Relaxed surfaces of K2Hf3O8 (P21/m)

Miller indices refer to the conventional cell with roughly a = 12.1 Å, b = 4.0 Å, c = 9.5 Å, beta = 105.8°. A slab's termination, or an adsorbate's site, needn't be the most stable one. Unless it was free, the lattice is the bulk crystal's, which may come from another functional.

A (100) slab (6 Hf, 4 K and 16 O atoms), relaxed in r2SCAN:
26
Lattice="4.0269 0 0 0 9.5269 0 0 0 25.0678" pbc="T T F"
K 1.007 4.373 7.915
O 3.02 2.632 8.033
O 3.02 1.264 8.606
K 1.007 9.29 9.53
O 3.02 4.83 9.56
Hf 3.02 2.693 10.089
O 1.007 2.886 10.547
O 3.02 7.785 10.751
Hf 3.02 5.861 11.202
O 3.02 1.023 11.335
O 1.007 5.676 11.763
O 3.02 3.805 12.169
Hf 3.02 8.984 12.417
Hf 1.007 3.45 12.651
O 1.007 8.63 12.898
O 3.02 6.758 13.305
O 1.007 1.885 13.733
Hf 1.007 6.573 13.866
O 1.007 4.65 14.317
O 3.02 0.022 14.521
Hf 1.007 0.215 14.979
K 3.02 3.144 15.537
O 1.007 7.604 15.507
O 1.007 1.643 16.462
O 1.007 0.276 17.035
K 3.02 8.062 17.153
